Relaxed structures: I4/mmm ZrAl3(101) on Imma Zn2SnO4(010) [spinel (110)]

3 cells of ZrAl3(101) on 2 of Zn2SnO4(010), with [13-1] along [10-1]; the film is strained by −0.1% and −1.8% in the plane and +0.7% along its normal. The learned potential PET-MAD placed the film on the substrate, for up to three pairs of terminations. DFT then relaxed up to 6 Å on each side of the interface, with the rest of the substrate held and the rest of the film rigid, and the same atoms of each slab alone.

The interface (54 Al, 128 O, 32 Sn, 64 Zn and 18 Zr atoms), relaxed in r2SCAN+rVV10:
296
Lattice="5.9844 8.6596 0 -5.9844 8.6596 0 0 0 50.4" pbc="T T F"
O -1.537 4.571 7.142
O 1.538 4.571 7.144
O -4.531 8.418 7.142
O -1.456 8.416 7.143
O 1.453 8.418 7.142
O 4.529 8.416 7.143
O -1.537 13.231 7.142
O 1.538 13.231 7.144
Zn -4.488 6.496 7.38
Zn -1.495 6.494 7.378
Zn 1.496 6.496 7.38
Zn -1.495 15.153 7.378
Zn 0.001 3.574 7.573
Zn -2.993 9.413 7.573
Zn 2.992 9.413 7.573
Zn 0.001 12.234 7.573
Sn 0 0.033 8.533
Sn 0 8.693 8.533
Sn -2.99 12.953 8.534
Sn 2.994 12.953 8.534
O -0.001 2.065 8.719
O -2.991 6.356 8.692
O 2.993 6.356 8.692
O 0.001 6.633 8.693
O -0.001 10.725 8.719
O -2.993 10.922 8.72
O 2.991 10.922 8.72
O 0.001 15.292 8.693
Zn -1.496 2.165 10.234
Zn 1.496 2.165 10.234
O -1.6 4.269 10.181
O 1.601 4.268 10.18
O -4.593 8.72 10.18
O -1.391 8.72 10.18
O 1.391 8.72 10.18
O 4.593 8.72 10.18
Zn -1.496 10.824 10.234
Zn 1.496 10.824 10.234
O -1.6 12.928 10.181
O 1.6 12.928 10.18
Zn 0 5.482 10.268
Zn -2.992 7.506 10.267
Zn 2.993 7.506 10.267
Zn 0 14.142 10.268
Sn 0 0 11.74
O -0.002 2.042 11.66
Sn -2.992 4.33 11.74
Sn 2.992 4.33 11.74
Sn 0 8.66 11.74
O -0.002 10.702 11.66
O -2.993 10.947 11.66
O 2.991 10.947 11.66
O -2.992 6.368 11.845
O 2.992 6.368 11.845
O 0 6.622 11.845
O 0 15.281 11.845
Zn 0 3.108 13.299
O -1.593 4.335 13.299
O 1.593 4.335 13.299
Zn -4.488 6.495 13.299
Zn -1.496 6.495 13.299
Zn 1.496 6.495 13.299
Zn 4.488 6.495 13.299
O -4.585 8.654 13.299
O -1.399 8.654 13.299
O 1.399 8.654 13.299
O 4.585 8.654 13.299
Zn -2.992 9.882 13.299
Zn 2.992 9.882 13.299
Zn 0 11.768 13.299
O -1.593 12.995 13.299
O 1.593 12.995 13.299
O -2.992 6.368 14.752
O 2.992 6.368 14.752
O 0 6.622 14.752
O 0 15.281 14.752
Sn 0 0 14.858
Sn -2.992 4.33 14.858
Sn 2.992 4.33 14.858
Sn 0 8.66 14.858
O 0 2.038 14.963
O 0 10.698 14.963
O -2.992 10.951 14.963
O 2.992 10.951 14.963
Zn -1.496 2.165 16.417
Zn 1.496 2.165 16.417
O -1.593 4.324 16.417
O 1.593 4.324 16.417
Zn 0 5.552 16.417
Zn -2.992 7.438 16.417
Zn 2.992 7.438 16.417
O -4.585 8.665 16.417
O -1.399 8.665 16.417
O 1.399 8.665 16.417
O 4.585 8.665 16.417
Zn -1.496 10.825 16.417
Zn 1.496 10.825 16.417
O -1.593 12.984 16.417
O 1.593 12.984 16.417
Zn 0 14.211 16.417
O 0 2.038 17.87
O 0 10.698 17.87
O -2.992 10.951 17.87
O 2.992 10.951 17.87
Sn 0 0 17.976
Sn -2.992 4.33 17.976
Sn 2.992 4.33 17.976
Sn 0 8.66 17.976
O -2.992 6.368 18.081
O 2.992 6.368 18.081
O 0 6.622 18.081
O 0 15.281 18.081
Zn 0 3.108 19.534
O -1.593 4.335 19.534
O 1.593 4.335 19.534
Zn -4.488 6.495 19.534
Zn -1.496 6.495 19.534
Zn 1.496 6.495 19.534
Zn 4.488 6.495 19.534
O -4.585 8.654 19.534
O -1.399 8.654 19.534
O 1.399 8.654 19.534
O 4.585 8.654 19.534
Zn -2.992 9.882 19.534
Zn 2.992 9.882 19.534
Zn 0 11.768 19.534
O -1.593 12.995 19.534
O 1.593 12.995 19.534
O -2.992 6.368 20.988
O 2.992 6.368 20.988
O 0 6.622 20.988
O 0 15.281 20.988
Sn 0 0 21.093
Sn -2.992 4.33 21.093
Sn 2.992 4.33 21.093
Sn 0 8.66 21.093
O 0 2.038 21.199
O 0 10.698 21.199
O -2.992 10.951 21.199
O 2.992 10.951 21.199
Zn -1.496 2.165 22.652
Zn 1.496 2.165 22.652
O -1.593 4.324 22.652
O 1.593 4.324 22.652
Zn 0 5.552 22.652
Zn -2.992 7.438 22.652
Zn 2.992 7.438 22.652
O -4.585 8.665 22.652
O -1.399 8.665 22.652
O 1.399 8.665 22.652
O 4.585 8.665 22.652
Zn -1.496 10.825 22.652
Zn 1.496 10.825 22.652
O -1.593 12.984 22.652
O 1.593 12.984 22.652
Zn 0 14.211 22.652
O 0 2.038 24.106
O 0 10.698 24.106
O -2.992 10.951 24.106
O 2.992 10.951 24.106
Sn 0 0 24.212
Sn -2.992 4.33 24.212
Sn 2.992 4.33 24.212
Sn 0 8.66 24.212
O -2.992 6.368 24.317
O 2.992 6.368 24.317
O 0 6.622 24.317
O 0 15.281 24.317
Zn 0 3.12 25.75
Zn -4.487 6.495 25.74
Zn 2.985 9.846 25.726
Zn -2.975 9.851 25.729
O 1.576 13.004 25.741
O -1.594 4.335 25.766
O 1.588 4.342 25.779
Zn -1.479 6.493 25.787
Zn 1.481 6.489 25.785
O -4.594 8.649 25.778
O -1.379 8.643 25.779
O 1.397 8.632 25.768
O 4.595 8.641 25.777
Zn -0.012 11.774 25.758
O -1.599 13.009 25.772
Zn -1.499 15.142 25.751
O -2.999 6.377 27.191
O 2.987 6.375 27.227
O -0.002 15.202 27.223
Sn 2.995 4.353 27.336
O 0.002 6.63 27.328
Sn 0.025 8.69 27.34
Sn 2.949 12.996 27.287
Sn -0.003 17.225 27.344
O 0.047 10.745 27.437
O -2.918 10.975 27.356
O 2.954 10.95 27.365
O 0.016 2.006 27.458
Zn -4.386 10.702 28.668
Zn 4.459 10.741 28.67
O -1.642 4.336 28.794
Zn -2.915 7.542 28.778
O -4.565 8.636 28.837
O -1.368 8.77 28.85
O 1.576 4.277 28.877
Zn -0.032 5.44 28.941
Zn 2.983 7.5 28.859
O 4.616 8.603 28.869
O 1.421 8.712 28.869
Zn 1.582 10.799 28.921
Zn -1.415 10.879 28.851
O 1.61 13 28.89
Zn -0.02 14.175 28.912
O -1.663 13.014 28.964
O -3.111 10.852 30.157
O 3.318 10.942 30.204
O 0.115 10.622 30.342
Sn -2.942 4.607 30.392
Sn 2.873 4.438 30.523
O -2.679 6.679 30.522
Sn 0.034 8.464 30.509
O 2.6 6.602 30.575
Sn -5.905 8.605 30.601
O 0.122 15.161 30.636
O -0.439 5.336 31.076
Al -2.854 10.113 31.698
Al 3.937 10.664 31.825
O -0.335 2.623 31.931
Al 0.227 11.06 32.068
Al 0.255 4.269 32.327
Zr -1.694 6.509 32.424
Zr 2.321 6.441 32.608
Zr 0.235 14.943 32.674
Al -1.702 12.773 32.813
Al 2.234 12.757 32.834
Al -3.798 8.313 33.441
Al 4.259 8.339 33.407
Al 0.293 8.354 33.441
Zr 0.272 1.651 33.824
Zr -1.708 10.247 34.03
Zr 2.23 10.247 33.99
Al 2.215 3.758 34.428
Al -1.71 3.807 34.489
Al 0.257 12.406 34.582
Al 0.245 5.785 34.718
Al -3.694 5.908 34.815
Al -1.757 14.539 34.847
Al -1.728 7.825 35.304
Al 2.262 7.835 35.32
Al 0.249 16.544 35.301
Al -3.75 9.918 35.873
Al 0.271 9.894 35.917
Al 4.27 9.915 35.857
Al 0.261 3.339 36.338
Al -1.766 12.001 36.371
Al 2.282 12.01 36.357
Zr 2.237 5.5 36.841
Zr -1.729 5.51 36.859
Zr 0.265 14.184 36.858
Al -3.725 7.443 37.314
Al 0.26 7.435 37.311
Al 4.244 7.437 37.323
Zr 0.259 0.705 37.797
Zr -1.736 9.365 37.797
Zr 2.254 9.365 37.797
Al -1.736 2.869 38.297
Al -3.73 11.528 38.297
Al 0.259 11.528 38.297
Al 0.261 4.915 38.773
Al -1.734 13.575 38.773
Al 2.256 13.575 38.773
Al -1.737 7 39.332
Al 2.253 7 39.332
Al 0.258 15.659 39.332
Al -3.731 9.035 39.837
Al 0.258 9.035 39.837
Al 4.248 9.035 39.837
Al 0.258 2.419 40.243
Al -1.736 11.078 40.243
Al 2.253 11.078 40.243
Zr -1.735 4.559 40.672
Zr 2.255 4.559 40.672
Zr 0.26 13.219 40.672
Al -3.73 6.496 41.377
Al 0.259 6.496 41.377
Al 4.249 6.496 41.377
Zr -5.727 8.475 41.808
Zr -1.737 8.475 41.808
Zr 2.253 8.475 41.808
Al -3.73 10.662 42.144
Al 0.26 10.662 42.144
Al 4.249 10.662 42.144
Al 0.258 3.893 42.662
Al -1.737 12.553 42.662
Al 2.253 12.553 42.662
Al -1.733 5.887 43.278
Al 2.256 5.887 43.278
Al 0.261 14.547 43.278

The strained slab of I4/mmm ZrAl3(101) alone (54 Al and 18 Zr atoms), relaxed in r2SCAN+rVV10:
72
Lattice="5.9844 8.6596 0 -5.9844 8.6596 0 0 0 25.6" pbc="T T F"
Al -1.727 2.706 7.219
Al -3.722 11.366 7.219
Al 0.268 11.367 7.219
Al 0.268 4.279 7.638
Al -1.727 12.939 7.638
Al 2.263 12.939 7.638
Zr -1.727 6.263 8.088
Zr 2.263 6.263 8.088
Zr 0.268 14.922 8.088
Al -3.722 8.276 8.407
Al 0.268 8.276 8.407
Al 4.257 8.276 8.407
Zr 0.268 1.587 8.996
Zr -1.727 10.246 8.996
Zr 2.262 10.246 8.996
Al -1.727 3.736 9.663
Al 2.263 3.736 9.663
Al 0.268 12.395 9.663
Al -3.722 5.815 10.028
Al 0.268 5.815 10.028
Al -1.727 14.474 10.028
Al -1.727 7.846 10.449
Al 2.263 7.846 10.449
Al 0.268 16.506 10.449
Al -3.722 9.877 10.968
Al 0.268 9.877 10.968
Al 4.257 9.877 10.968
Al 0.268 3.267 11.496
Al -1.727 11.927 11.496
Al 2.263 11.927 11.496
Zr -1.727 5.473 12.005
Zr 2.263 5.473 12.005
Zr 0.268 14.133 12.005
Al -3.722 7.402 12.46
Al 0.268 7.402 12.46
Al 4.257 7.402 12.46
Zr 0.268 0.664 12.931
Zr -1.727 9.323 12.931
Zr 2.262 9.323 12.931
Al -1.727 2.827 13.431
Al -3.722 11.487 13.431
Al 0.268 11.487 13.431
Al 0.269 4.874 13.908
Al -1.725 13.534 13.908
Al 2.264 13.534 13.908
Al -1.728 6.958 14.466
Al 2.261 6.958 14.466
Al 0.267 15.618 14.466
Al -3.723 8.993 14.971
Al 0.267 8.993 14.971
Al 4.256 8.993 14.971
Al 0.267 2.377 15.378
Al -1.728 11.037 15.378
Al 2.262 11.037 15.378
Zr -1.727 4.518 15.807
Zr 2.263 4.518 15.807
Zr 0.268 13.177 15.807
Al -3.722 6.454 16.512
Al 0.268 6.454 16.512
Al 4.257 6.454 16.512
Zr -5.718 8.433 16.943
Zr -1.729 8.433 16.943
Zr 2.261 8.433 16.943
Al -3.721 10.62 17.278
Al 0.268 10.62 17.278
Al 4.258 10.62 17.278
Al 0.267 3.852 17.796
Al -1.728 12.511 17.796
Al 2.261 12.511 17.796
Al -1.725 5.846 18.412
Al 2.264 5.846 18.412
Al 0.27 14.505 18.412
